Relaxed structures from a DFT study of an adlayer of acac on Si-terminated NiSi2(111)

They can include metastable forms and reference structures, such as a clean host or a free molecule. Learned potentials proposed many of the starting structures, and made any amorphous part.

A slab (C5H7Ni36O2Si72), relaxed in rev-vdW-DF2 with the first 54 atoms held:
122
Lattice="11.5344 0 0 -5.7672 9.9891 0 0 0 32.5" pbc="T T F"
Si 0 2.22 6
Si 3.845 2.22 6
Si 7.69 2.22 6
Si -1.922 5.55 6
Si 1.922 5.55 6
Si 5.767 5.55 6
Si -3.845 8.879 6
Si 0 8.879 6
Si 3.845 8.879 6
Ni 1.922 1.11 6.785
Ni 5.767 1.11 6.785
Ni 9.612 1.11 6.785
Ni 0 4.44 6.785
Ni 3.845 4.44 6.785
Ni 7.69 4.44 6.785
Ni -1.922 7.769 6.785
Ni 1.922 7.769 6.785
Ni 5.767 7.769 6.785
Si 0 0 7.57
Si 3.845 0 7.57
Si 7.69 0 7.57
Si -1.922 3.33 7.57
Si 1.922 3.33 7.57
Si 5.767 3.33 7.57
Si -3.845 6.659 7.57
Si 0 6.659 7.57
Si 3.845 6.659 7.57
Si 1.922 1.11 9.139
Si 5.767 1.11 9.139
Si 9.612 1.11 9.139
Si 0 4.44 9.139
Si 3.845 4.44 9.139
Si 7.69 4.44 9.139
Si -1.922 7.769 9.139
Si 1.922 7.769 9.139
Si 5.767 7.769 9.139
Ni 0 0 9.924
Ni 3.845 0 9.924
Ni 7.69 0 9.924
Ni -1.922 3.33 9.924
Ni 1.922 3.33 9.924
Ni 5.767 3.33 9.924
Ni -3.845 6.659 9.924
Ni 0 6.659 9.924
Ni 3.845 6.659 9.924
Si 0 2.22 10.709
Si 3.845 2.22 10.709
Si 7.69 2.22 10.709
Si -1.922 5.55 10.709
Si 1.922 5.55 10.709
Si 5.767 5.55 10.709
Si -3.845 8.879 10.709
Si 0 8.879 10.709
Si 3.845 8.879 10.709
Si -1.885 3.309 12.278
Si 1.955 3.305 12.275
Si 5.795 3.309 12.277
Si -3.812 6.643 12.274
Si 0.042 6.638 12.27
Si 3.869 6.639 12.269
Si -5.733 9.967 12.278
Si -1.89 9.967 12.278
Si 1.956 9.966 12.273
Ni -1.873 5.536 13.046
Ni 5.788 5.537 13.045
Ni 0.037 2.197 13.063
Ni 3.877 2.197 13.064
Ni 7.724 2.192 13.056
Ni 1.958 5.517 13.083
Ni -3.81 8.856 13.066
Ni 0.039 8.852 13.06
Ni 3.877 8.853 13.061
Si 5.802 1.084 13.843
Si 9.651 1.085 13.842
Si 7.727 4.421 13.785
Si 1.959 1.084 13.857
Si 0.031 4.409 13.874
Si 3.891 4.409 13.873
Si -1.881 7.746 13.856
Si 1.96 7.739 13.857
Si 5.801 7.746 13.855
Si -1.86 5.539 15.435
Si 5.814 5.539 15.434
Si 0.067 8.845 15.441
Si 3.891 8.845 15.44
Si 0.07 2.176 15.458
Si 3.89 2.176 15.46
Si 7.747 2.188 15.454
Si 1.977 5.485 15.467
Si -3.788 8.838 15.455
Ni 7.744 4.44 16.032
Ni 5.827 1.074 16.139
Ni 9.668 1.075 16.138
Ni 1.98 1.066 16.166
Ni 0.031 4.385 16.19
Ni 3.923 4.386 16.187
Ni -1.857 7.748 16.168
Ni 1.979 7.717 16.168
Ni 5.815 7.748 16.167
Si 1.978 3.29 16.925
Si 5.888 3.28 16.915
Si 9.602 3.28 16.917
Si -3.79 6.596 16.9
Si 0.048 6.615 16.876
Si 3.909 6.614 16.877
Si -5.725 9.963 16.889
Si -1.853 9.964 16.89
Si 1.979 9.959 16.896
O 6.275 3.196 18.612
O 9.181 3.204 18.608
H -0.746 5.229 19.321
H 4.65 5.193 19.348
C 8.996 4.117 19.544
C 6.46 4.106 19.552
C 7.728 4.515 19.979
C -1.3 4.703 20.123
C 5.219 4.674 20.145
H -0.631 3.9 20.472
H 4.566 3.861 20.499
H 7.727 5.249 20.786
H -1.505 5.404 20.94
H 5.422 5.377 20.96

A slab (C5H7Ni36O2Si72), relaxed in rev-vdW-DF2 with the first 54 atoms held:
122
Lattice="11.5344 0 0 -5.7672 9.9891 0 0 0 32.5" pbc="T T F"
Si 0 2.22 6
Si 3.845 2.22 6
Si 7.69 2.22 6
Si -1.922 5.55 6
Si 1.922 5.55 6
Si 5.767 5.55 6
Si -3.845 8.879 6
Si 0 8.879 6
Si 3.845 8.879 6
Ni 1.922 1.11 6.785
Ni 5.767 1.11 6.785
Ni 9.612 1.11 6.785
Ni 0 4.44 6.785
Ni 3.845 4.44 6.785
Ni 7.69 4.44 6.785
Ni -1.922 7.769 6.785
Ni 1.922 7.769 6.785
Ni 5.767 7.769 6.785
Si 0 0 7.57
Si 3.845 0 7.57
Si 7.69 0 7.57
Si -1.922 3.33 7.57
Si 1.922 3.33 7.57
Si 5.767 3.33 7.57
Si -3.845 6.659 7.57
Si 0 6.659 7.57
Si 3.845 6.659 7.57
Si 1.922 1.11 9.139
Si 5.767 1.11 9.139
Si 9.612 1.11 9.139
Si 0 4.44 9.139
Si 3.845 4.44 9.139
Si 7.69 4.44 9.139
Si -1.922 7.769 9.139
Si 1.922 7.769 9.139
Si 5.767 7.769 9.139
Ni 0 0 9.924
Ni 3.845 0 9.924
Ni 7.69 0 9.924
Ni -1.922 3.33 9.924
Ni 1.922 3.33 9.924
Ni 5.767 3.33 9.924
Ni -3.845 6.659 9.924
Ni 0 6.659 9.924
Ni 3.845 6.659 9.924
Si 0 2.22 10.709
Si 3.845 2.22 10.709
Si 7.69 2.22 10.709
Si -1.922 5.55 10.709
Si 1.922 5.55 10.709
Si 5.767 5.55 10.709
Si -3.845 8.879 10.709
Si 0 8.879 10.709
Si 3.845 8.879 10.709
Si -1.891 3.31 12.283
Si 1.953 3.309 12.278
Si 5.8 3.307 12.281
Si -3.813 6.637 12.271
Si 0.017 6.646 12.276
Si 3.888 6.646 12.277
Si -5.717 9.964 12.274
Si -1.915 9.963 12.279
Si 1.951 9.977 12.283
Ni 1.951 5.532 13.038
Ni 5.807 5.533 13.046
Ni 0.003 8.867 13.039
Ni 3.906 8.87 13.036
Ni 0.043 2.192 13.052
Ni 3.866 2.193 13.052
Ni 7.725 2.204 13.062
Ni -1.894 5.535 13.061
Ni -3.818 8.829 13.117
Si 1.957 7.77 13.743
Si 0.031 4.413 13.821
Si 3.885 4.42 13.819
Si 1.957 1.077 13.872
Si 5.795 1.093 13.852
Si 9.657 1.09 13.859
Si 7.723 4.429 13.874
Si -1.879 7.735 13.926
Si 5.783 7.726 13.941
Si 7.747 2.197 15.449
Si 1.973 5.554 15.42
Si 0.02 8.861 15.448
Si 3.927 8.864 15.445
Si 0.071 2.185 15.457
Si 3.892 2.18 15.456
Si -1.862 5.512 15.474
Si 5.828 5.506 15.454
Si -3.801 8.789 15.519
Ni 1.977 7.831 15.962
Ni 0.069 4.412 16.084
Ni 3.902 4.411 16.079
Ni 1.979 1.04 16.164
Ni 5.81 1.097 16.152
Ni 9.686 1.1 16.159
Ni 7.749 4.402 16.177
Ni -1.833 7.697 16.264
Ni 5.76 7.684 16.288
Si 1.981 9.974 16.836
Si -1.827 3.325 16.903
Si 1.99 3.326 16.911
Si 5.788 3.319 16.904
Si -3.797 6.603 16.947
Si -5.73 9.947 16.918
Si -1.857 9.953 16.915
Si 0.248 6.606 17.016
Si 3.613 6.561 17.082
O 2.737 6.31 18.512
O 2.05 3.451 18.579
C 1.323 6.448 18.788
H 1.472 8.598 19.084
C 1.077 3.947 19.413
C 0.768 5.258 19.497
H -0.068 2.146 19.57
C 1.113 7.707 19.62
H 0.048 7.848 19.858
C 0.427 2.879 20.231
H -0.038 5.5 20.196
H 1.682 7.621 20.561
H 1.186 2.328 20.809
H -0.318 3.294 20.921

A slab (C5H7Ni36O2Si72), relaxed in rev-vdW-DF2 with the first 54 atoms held:
122
Lattice="11.5344 0 0 -5.7672 9.9891 0 0 0 32.5" pbc="T T F"
Si 0 2.22 6
Si 3.845 2.22 6
Si 7.69 2.22 6
Si -1.922 5.55 6
Si 1.922 5.55 6
Si 5.767 5.55 6
Si -3.845 8.879 6
Si 0 8.879 6
Si 3.845 8.879 6
Ni 1.922 1.11 6.785
Ni 5.767 1.11 6.785
Ni 9.612 1.11 6.785
Ni 0 4.44 6.785
Ni 3.845 4.44 6.785
Ni 7.69 4.44 6.785
Ni -1.922 7.769 6.785
Ni 1.922 7.769 6.785
Ni 5.767 7.769 6.785
Si 0 0 7.57
Si 3.845 0 7.57
Si 7.69 0 7.57
Si -1.922 3.33 7.57
Si 1.922 3.33 7.57
Si 5.767 3.33 7.57
Si -3.845 6.659 7.57
Si 0 6.659 7.57
Si 3.845 6.659 7.57
Si 1.922 1.11 9.139
Si 5.767 1.11 9.139
Si 9.612 1.11 9.139
Si 0 4.44 9.139
Si 3.845 4.44 9.139
Si 7.69 4.44 9.139
Si -1.922 7.769 9.139
Si 1.922 7.769 9.139
Si 5.767 7.769 9.139
Ni 0 0 9.924
Ni 3.845 0 9.924
Ni 7.69 0 9.924
Ni -1.922 3.33 9.924
Ni 1.922 3.33 9.924
Ni 5.767 3.33 9.924
Ni -3.845 6.659 9.924
Ni 0 6.659 9.924
Ni 3.845 6.659 9.924
Si 0 2.22 10.709
Si 3.845 2.22 10.709
Si 7.69 2.22 10.709
Si -1.922 5.55 10.709
Si 1.922 5.55 10.709
Si 5.767 5.55 10.709
Si -3.845 8.879 10.709
Si 0 8.879 10.709
Si 3.845 8.879 10.709
Si -1.887 3.312 12.277
Si 1.961 3.303 12.271
Si 5.805 3.316 12.275
Si -3.809 6.643 12.277
Si 0.03 6.64 12.274
Si 3.88 6.636 12.276
Si -5.733 9.971 12.27
Si -1.894 9.982 12.271
Si 1.952 9.977 12.276
Ni 1.957 5.512 13.045
Ni 0.019 8.869 13.043
Ni 0.041 2.194 13.067
Ni 3.892 2.209 13.086
Ni 7.726 2.203 13.063
Ni -1.886 5.531 13.065
Ni 5.805 5.532 13.062
Ni -3.811 8.868 13.066
Ni 3.884 8.863 13.053
Si 9.648 1.089 13.845
Si 1.953 7.746 13.779
Si 5.804 7.749 13.841
Si -1.887 7.752 13.849
Si 1.97 1.096 13.863
Si 5.816 1.087 13.873
Si 0.04 4.415 13.851
Si 3.886 4.432 13.879
Si 7.729 4.421 13.855
Si 0.068 2.182 15.448
Si 1.961 5.502 15.434
Si 0.03 8.848 15.432
Si 3.9 8.847 15.446
Si -3.787 8.867 15.445
Si 3.929 2.212 15.471
Si 7.752 2.205 15.456
Si -1.852 5.527 15.45
Si 5.841 5.517 15.455
Ni 1.947 7.724 16.025
Ni 9.672 1.075 16.145
Ni 5.827 7.743 16.139
Ni 2.004 1.096 16.178
Ni 5.855 1.076 16.188
Ni 0.054 4.395 16.163
Ni 3.911 4.449 16.199
Ni 7.757 4.415 16.165
Ni -1.878 7.745 16.16
Si -1.863 3.293 16.876
Si 1.993 3.325 16.892
Si 5.831 3.306 16.925
Si -3.79 6.637 16.872
Si 0.079 6.644 16.897
Si 3.87 6.69 16.919
Si 2.004 9.905 16.911
Si -5.705 9.961 16.891
Si -1.839 9.961 16.891
O 3.651 7.135 18.598
O 2.224 9.551 18.602
H 6.272 6.963 19.285
H 9.054 1.937 19.37
C 4.318 7.692 19.578
C 3.019 9.85 19.601
C 8.661 1.24 20.142
C 5.497 6.942 20.083
C 3.976 8.953 20.085
H 5.244 5.883 20.238
H 7.603 1.503 20.285
H 4.566 9.299 20.933
H 5.918 7.376 20.997
H 9.224 1.387 21.07

A slab (C5H7Ni36O2Si72), relaxed in rev-vdW-DF2 with the first 54 atoms held:
122
Lattice="11.5344 0 0 -5.7672 9.9891 0 0 0 32.5" pbc="T T F"
Si 0 2.22 6
Si 3.845 2.22 6
Si 7.69 2.22 6
Si -1.922 5.55 6
Si 1.922 5.55 6
Si 5.767 5.55 6
Si -3.845 8.879 6
Si 0 8.879 6
Si 3.845 8.879 6
Ni 1.922 1.11 6.785
Ni 5.767 1.11 6.785
Ni 9.612 1.11 6.785
Ni 0 4.44 6.785
Ni 3.845 4.44 6.785
Ni 7.69 4.44 6.785
Ni -1.922 7.769 6.785
Ni 1.922 7.769 6.785
Ni 5.767 7.769 6.785
Si 0 0 7.57
Si 3.845 0 7.57
Si 7.69 0 7.57
Si -1.922 3.33 7.57
Si 1.922 3.33 7.57
Si 5.767 3.33 7.57
Si -3.845 6.659 7.57
Si 0 6.659 7.57
Si 3.845 6.659 7.57
Si 1.922 1.11 9.139
Si 5.767 1.11 9.139
Si 9.612 1.11 9.139
Si 0 4.44 9.139
Si 3.845 4.44 9.139
Si 7.69 4.44 9.139
Si -1.922 7.769 9.139
Si 1.922 7.769 9.139
Si 5.767 7.769 9.139
Ni 0 0 9.924
Ni 3.845 0 9.924
Ni 7.69 0 9.924
Ni -1.922 3.33 9.924
Ni 1.922 3.33 9.924
Ni 5.767 3.33 9.924
Ni -3.845 6.659 9.924
Ni 0 6.659 9.924
Ni 3.845 6.659 9.924
Si 0 2.22 10.709
Si 3.845 2.22 10.709
Si 7.69 2.22 10.709
Si -1.922 5.55 10.709
Si 1.922 5.55 10.709
Si 5.767 5.55 10.709
Si -3.845 8.879 10.709
Si 0 8.879 10.709
Si 3.845 8.879 10.709
Si -1.889 3.313 12.278
Si 1.957 3.309 12.276
Si 5.798 3.308 12.272
Si -3.809 6.638 12.278
Si 0.037 6.64 12.274
Si 3.877 6.632 12.27
Si -5.734 9.969 12.276
Si -1.889 9.97 12.277
Si 1.95 9.971 12.27
Ni 3.872 8.852 13.048
Ni 0.035 2.198 13.062
Ni 3.881 2.198 13.065
Ni 7.721 2.2 13.059
Ni -1.879 5.533 13.056
Ni 1.961 5.527 13.068
Ni 5.803 5.522 13.059
Ni -3.809 8.858 13.062
Ni 0.038 8.859 13.066
Si 9.646 1.085 13.828
Si 5.802 7.743 13.827
Si 1.963 1.089 13.851
Si 5.806 1.09 13.858
Si 0.038 4.414 13.853
Si 3.887 4.415 13.859
Si 7.737 4.421 13.858
Si -1.886 7.747 13.854
Si 1.958 7.744 13.855
Si 1.977 5.511 15.448
Si 0.051 8.843 15.449
Si 3.888 8.838 15.421
Si 0.066 2.168 15.452
Si 3.907 2.189 15.454
Si 7.728 2.191 15.451
Si -1.85 5.523 15.454
Si 5.819 5.499 15.452
Si -3.798 8.86 15.454
Ni 9.661 1.061 16.112
Ni 7.767 4.416 16.149
Ni 5.807 7.736 16.112
Ni 1.984 1.077 16.163
Ni 5.819 1.076 16.169
Ni 0.058 4.393 16.155
Ni 3.901 4.4 16.172
Ni -1.875 7.738 16.158
Ni 1.969 7.729 16.167
Si -1.84 3.251 16.91
Si 1.973 3.296 16.89
Si 5.852 3.312 16.926
Si 0.045 6.617 16.904
Si 3.906 6.631 16.874
Si -3.814 6.666 16.913
Si -5.726 9.946 16.897
Si -1.869 9.95 16.891
Si 1.986 9.957 16.872
H -2.052 5.41 18.444
O 9.72 2.958 18.687
O 7.47 6.831 18.69
C -2.721 5.021 19.218
C 9 3.672 19.523
C 7.734 5.85 19.524
H 7.367 2.558 20.295
H 5.961 4.973 20.293
C 8.371 2.888 20.623
C 6.74 5.686 20.622
H 8.968 1.985 20.804
H 6.245 6.648 20.803
H 7.184 5.309 21.55
H 8.261 3.461 21.55

A slab (C5H7Ni36O2Si72), relaxed in rev-vdW-DF2 with the first 54 atoms held:
122
Lattice="11.5344 0 0 -5.7672 9.9891 0 0 0 32.5" pbc="T T F"
Si 0 2.22 6
Si 3.845 2.22 6
Si 7.69 2.22 6
Si -1.922 5.55 6
Si 1.922 5.55 6
Si 5.767 5.55 6
Si -3.845 8.879 6
Si 0 8.879 6
Si 3.845 8.879 6
Ni 1.922 1.11 6.785
Ni 5.767 1.11 6.785
Ni 9.612 1.11 6.785
Ni 0 4.44 6.785
Ni 3.845 4.44 6.785
Ni 7.69 4.44 6.785
Ni -1.922 7.769 6.785
Ni 1.922 7.769 6.785
Ni 5.767 7.769 6.785
Si 0 0 7.57
Si 3.845 0 7.57
Si 7.69 0 7.57
Si -1.922 3.33 7.57
Si 1.922 3.33 7.57
Si 5.767 3.33 7.57
Si -3.845 6.659 7.57
Si 0 6.659 7.57
Si 3.845 6.659 7.57
Si 1.922 1.11 9.139
Si 5.767 1.11 9.139
Si 9.612 1.11 9.139
Si 0 4.44 9.139
Si 3.845 4.44 9.139
Si 7.69 4.44 9.139
Si -1.922 7.769 9.139
Si 1.922 7.769 9.139
Si 5.767 7.769 9.139
Ni 0 0 9.924
Ni 3.845 0 9.924
Ni 7.69 0 9.924
Ni -1.922 3.33 9.924
Ni 1.922 3.33 9.924
Ni 5.767 3.33 9.924
Ni -3.845 6.659 9.924
Ni 0 6.659 9.924
Ni 3.845 6.659 9.924
Si 0 2.22 10.709
Si 3.845 2.22 10.709
Si 7.69 2.22 10.709
Si -1.922 5.55 10.709
Si 1.922 5.55 10.709
Si 5.767 5.55 10.709
Si -3.845 8.879 10.709
Si 0 8.879 10.709
Si 3.845 8.879 10.709
Si -1.892 3.308 12.27
Si 1.953 3.312 12.274
Si 5.799 3.308 12.278
Si -3.811 6.64 12.274
Si 0.034 6.643 12.27
Si 3.878 6.641 12.276
Si -5.735 9.969 12.276
Si -1.888 9.972 12.278
Si 1.958 9.968 12.272
Ni 0.031 2.202 13.062
Ni 3.875 2.202 13.059
Ni 7.724 2.194 13.06
Ni -1.883 5.527 13.057
Ni 1.953 5.531 13.062
Ni 5.805 5.53 13.06
Ni -3.809 8.856 13.06
Ni 0.039 8.861 13.06
Ni 3.881 8.858 13.067
Si 1.96 1.086 13.838
Si 3.884 4.419 13.838
Si 7.728 4.414 13.842
Si -1.882 7.748 13.842
Si 5.796 1.093 13.865
Si 9.646 1.087 13.853
Si 0.037 4.418 13.855
Si 5.805 7.747 13.853
Si 1.959 7.751 13.853
Si 0.052 2.192 15.443
Si 7.75 2.168 15.448
Si -1.865 5.516 15.432
Si 1.972 5.517 15.443
Si 0.074 8.852 15.448
Si 3.887 2.195 15.474
Si 5.83 5.529 15.451
Si -3.796 8.834 15.451
Si 3.9 8.847 15.451
Ni 1.969 1.071 16.126
Ni 3.901 4.419 16.126
Ni 7.755 4.402 16.138
Ni -1.857 7.731 16.138
Ni 5.803 1.089 16.163
Ni 9.668 1.072 16.165
Ni 0.055 4.407 16.17
Ni 1.983 7.739 16.165
Ni 5.825 7.735 16.168
Si -1.876 3.299 16.878
Si 1.989 3.291 16.897
Si 5.849 3.347 16.925
Si -3.779 6.621 16.901
Si 0.049 6.634 16.878
Si 3.898 6.624 16.882
Si -1.896 9.908 16.926
Si -5.71 9.96 16.882
Si 1.956 9.969 16.915
H 5.457 1.29 18.663
O 5.705 3.701 18.686
O -2.271 9.854 18.686
C 4.7 1.725 19.322
C 3.588 0.905 19.493
C 4.851 3.1 19.492
H 1.619 1.607 19.768
H 3.234 4.425 19.77
C 2.406 1.109 20.369
C 4.077 4.019 20.365
H 4.71 4.874 20.64
H 2.004 0.131 20.666
H 2.62 1.716 21.253
H 3.682 3.535 21.263

A slab (C10H14Ni36O4Si72), relaxed in rev-vdW-DF2 with the first 54 atoms held:
136
Lattice="11.5344 0 0 -5.7672 9.9891 0 0 0 32.5" pbc="T T F"
Si 0 2.22 6
Si 3.845 2.22 6
Si 7.69 2.22 6
Si -1.922 5.55 6
Si 1.922 5.55 6
Si 5.767 5.55 6
Si -3.845 8.879 6
Si 0 8.879 6
Si 3.845 8.879 6
Ni 1.922 1.11 6.785
Ni 5.767 1.11 6.785
Ni 9.612 1.11 6.785
Ni 0 4.44 6.785
Ni 3.845 4.44 6.785
Ni 7.69 4.44 6.785
Ni -1.922 7.769 6.785
Ni 1.922 7.769 6.785
Ni 5.767 7.769 6.785
Si 0 0 7.57
Si 3.845 0 7.57
Si 7.69 0 7.57
Si -1.922 3.33 7.57
Si 1.922 3.33 7.57
Si 5.767 3.33 7.57
Si -3.845 6.659 7.57
Si 0 6.659 7.57
Si 3.845 6.659 7.57
Si 1.922 1.11 9.139
Si 5.767 1.11 9.139
Si 9.612 1.11 9.139
Si 0 4.44 9.139
Si 3.845 4.44 9.139
Si 7.69 4.44 9.139
Si -1.922 7.769 9.139
Si 1.922 7.769 9.139
Si 5.767 7.769 9.139
Ni 0 0 9.924
Ni 3.845 0 9.924
Ni 7.69 0 9.924
Ni -1.922 3.33 9.924
Ni 1.922 3.33 9.924
Ni 5.767 3.33 9.924
Ni -3.845 6.659 9.924
Ni 0 6.659 9.924
Ni 3.845 6.659 9.924
Si 0 2.22 10.709
Si 3.845 2.22 10.709
Si 7.69 2.22 10.709
Si -1.922 5.55 10.709
Si 1.922 5.55 10.709
Si 5.767 5.55 10.709
Si -3.845 8.879 10.709
Si 0 8.879 10.709
Si 3.845 8.879 10.709
Si -1.89 3.323 12.276
Si 1.951 3.318 12.282
Si 5.804 3.308 12.281
Si -3.805 6.636 12.27
Si 3.876 6.648 12.285
Si 0.03 6.657 12.273
Si -5.732 9.971 12.281
Si -1.881 9.957 12.279
Si 1.962 9.973 12.281
Ni 0.025 2.211 13.049
Ni 3.881 2.182 13.028
Ni 1.935 5.547 13.036
Ni 5.813 5.533 13.044
Ni 7.731 2.206 13.056
Ni -1.88 5.543 13.084
Ni -3.804 8.84 13.054
Ni 0.049 8.867 13.082
Ni 3.886 8.864 13.064
Si 1.958 1.084 13.798
Si 3.872 4.42 13.773
Si 5.81 1.101 13.871
Si 9.649 1.094 13.86
Si 0.045 4.422 13.875
Si 7.729 4.422 13.851
Si 5.806 7.744 13.856
Si -1.871 7.765 13.891
Si 1.973 7.752 13.883
Si 0.052 2.193 15.445
Si 3.894 2.17 15.445
Si 1.971 5.532 15.449
Si 5.829 5.509 15.443
Si 7.764 2.196 15.452
Si -1.837 5.552 15.473
Si -3.787 8.827 15.451
Si 0.104 8.861 15.487
Si 3.919 8.861 15.47
Ni 3.882 4.39 16.004
Ni 1.957 1.057 16.053
Ni 5.843 1.117 16.174
Ni 9.671 1.084 16.171
Ni 0.081 4.406 16.193
Ni 7.765 4.421 16.152
Ni 2.027 7.734 16.2
Ni 5.825 7.719 16.158
Ni -1.831 7.784 16.21
Si -1.855 3.305 16.869
Si 2.056 3.276 16.924
Si 5.782 3.358 16.935
Si 3.933 6.548 16.942
Si -3.779 6.641 16.896
Si 0.092 6.637 16.936
Si -5.682 9.965 16.896
Si 1.976 9.972 16.936
Si 3.907 0.054 16.951
O 3.748 0.461 18.648
O 2.312 2.99 18.635
O 5.571 3.788 18.624
O 4.131 6.219 18.649
H -0.256 3.382 19.302
H 8.205 3.628 19.26
H -3.094 8.045 19.316
H 5.242 8.588 19.389
C 2.839 0.163 19.56
C 1.593 2.372 19.555
C 6.253 4.35 19.59
C 4.952 6.512 19.629
C 1.857 1.064 19.982
C 0.461 3.159 20.118
C 7.445 3.606 20.074
C 5.92 5.616 20.094
C -2.849 8.773 20.119
H 7.2 2.545 20.233
C 4.846 7.897 20.166
H 3.791 8.173 20.314
H -1.816 8.546 20.425
H 0.822 4.137 20.476
H 1.201 0.697 20.773
H -0.061 2.631 20.926
H 6.527 5.966 20.931
H 7.882 4.042 20.98
H -3.534 8.621 20.962
H 5.413 8.038 21.094

A slab (C10H14Ni36O4Si72), relaxed in rev-vdW-DF2 with the first 54 atoms held:
136
Lattice="11.5344 0 0 -5.7672 9.9891 0 0 0 32.5" pbc="T T F"
Si 0 2.22 6
Si 3.845 2.22 6
Si 7.69 2.22 6
Si -1.922 5.55 6
Si 1.922 5.55 6
Si 5.767 5.55 6
Si -3.845 8.879 6
Si 0 8.879 6
Si 3.845 8.879 6
Ni 1.922 1.11 6.785
Ni 5.767 1.11 6.785
Ni 9.612 1.11 6.785
Ni 0 4.44 6.785
Ni 3.845 4.44 6.785
Ni 7.69 4.44 6.785
Ni -1.922 7.769 6.785
Ni 1.922 7.769 6.785
Ni 5.767 7.769 6.785
Si 0 0 7.57
Si 3.845 0 7.57
Si 7.69 0 7.57
Si -1.922 3.33 7.57
Si 1.922 3.33 7.57
Si 5.767 3.33 7.57
Si -3.845 6.659 7.57
Si 0 6.659 7.57
Si 3.845 6.659 7.57
Si 1.922 1.11 9.139
Si 5.767 1.11 9.139
Si 9.612 1.11 9.139
Si 0 4.44 9.139
Si 3.845 4.44 9.139
Si 7.69 4.44 9.139
Si -1.922 7.769 9.139
Si 1.922 7.769 9.139
Si 5.767 7.769 9.139
Ni 0 0 9.924
Ni 3.845 0 9.924
Ni 7.69 0 9.924
Ni -1.922 3.33 9.924
Ni 1.922 3.33 9.924
Ni 5.767 3.33 9.924
Ni -3.845 6.659 9.924
Ni 0 6.659 9.924
Ni 3.845 6.659 9.924
Si 0 2.22 10.709
Si 3.845 2.22 10.709
Si 7.69 2.22 10.709
Si -1.922 5.55 10.709
Si 1.922 5.55 10.709
Si 5.767 5.55 10.709
Si -3.845 8.879 10.709
Si 0 8.879 10.709
Si 3.845 8.879 10.709
Si -1.887 3.326 12.277
Si 1.962 3.32 12.273
Si 5.804 3.315 12.281
Si -3.817 6.646 12.281
Si 0.02 6.634 12.273
Si 3.871 6.638 12.277
Si -5.736 9.973 12.282
Si -1.892 9.967 12.286
Si 1.95 9.965 12.283
Ni 0.045 2.219 13.04
Ni 7.736 2.21 13.031
Ni 0.029 8.836 13.04
Ni 3.883 2.206 13.052
Ni -1.902 5.538 13.085
Ni 1.943 5.535 13.073
Ni 5.8 5.532 13.058
Ni 3.874 8.848 13.052
Ni -3.815 8.862 13.06
Si 1.961 1.096 13.841
Si 5.814 1.08 13.815
Si 9.656 1.095 13.793
Si 3.877 4.423 13.842
Si 0.02 4.426 13.88
Si 7.713 4.414 13.888
Si 5.803 7.746 13.864
Si -1.894 7.76 13.889
Si 1.953 7.756 13.88
Si 0.082 2.207 15.43
Si 3.911 8.843 15.448
Si 3.918 2.194 15.456
Si 7.769 2.185 15.451
Si -1.905 5.549 15.496
Si 1.944 5.537 15.459
Si 5.815 5.52 15.461
Si 0.05 8.838 15.453
Si -3.806 8.854 15.468
Ni 9.716 1.076 16.041
Ni 1.993 1.09 16.13
Ni 5.859 1.065 16.066
Ni 3.876 4.42 16.131
Ni 0.013 4.422 16.192
Ni 7.705 4.391 16.196
Ni 5.823 7.731 16.173
Ni -1.884 7.781 16.206
Ni 1.979 7.768 16.2
Si 7.762 0.049 16.943
Si 1.966 3.299 16.884
Si 9.618 3.259 16.945
Si -3.798 6.619 16.946
Si 3.895 6.622 16.876
Si 0.044 6.656 16.928
Si -5.716 9.987 16.895
Si 3.926 0.055 16.956
Si 5.756 3.238 16.974
O 8.044 0.442 18.638
O 3.927 0.473 18.649
O 5.307 3.046 18.652
O 9.446 2.996 18.668
H 3.335 8.005 19.183
H 0.462 3.458 19.333
C 8.993 0.117 19.5
H -0.638 8.169 19.462
C -1.336 2.35 19.552
C 4.731 0.256 19.673
C 5.824 2.541 19.753
H 7.544 3.78 19.824
C 9.976 1.022 19.922
C 3.183 8.714 20.023
C -0.231 3.153 20.143
C 5.549 1.249 20.217
C -1.053 8.86 20.225
H -2.089 8.528 20.395
H 2.181 8.485 20.425
C 6.729 3.462 20.498
H -0.629 4.09 20.567
H 10.665 0.634 20.674
H 6.176 4.376 20.773
H 3.946 8.529 20.789
H 0.329 2.603 20.908
H 6.082 0.966 21.126
H -0.47 8.768 21.149
H 7.152 3.002 21.399
